Relaxed crystal structures

InSnSbO6 (P312), relaxed in r2SCAN:
{"group": "P312", "cell": {"a": 5.271, "c": 4.574}, "sites": [["In", "1a", 0, 0, 0], ["Sn", "1d", "1/3", "2/3", 0.5], ["Sb", "1f", "2/3", "1/3", 0.5], ["O", "6l", 0.3547, 0.0099, 0.2647]]}

GaSnSbO6 (P312), relaxed in r2SCAN:
{"group": "P312", "cell": {"a": 5.069, "c": 4.455}, "sites": [["Sn", "1a", 0, 0, 0], ["Ga", "1d", "1/3", "2/3", 0.5], ["Sb", "1f", "2/3", "1/3", 0.5], ["O", "6l", 0.3426, -0.0009, 0.2609]]}
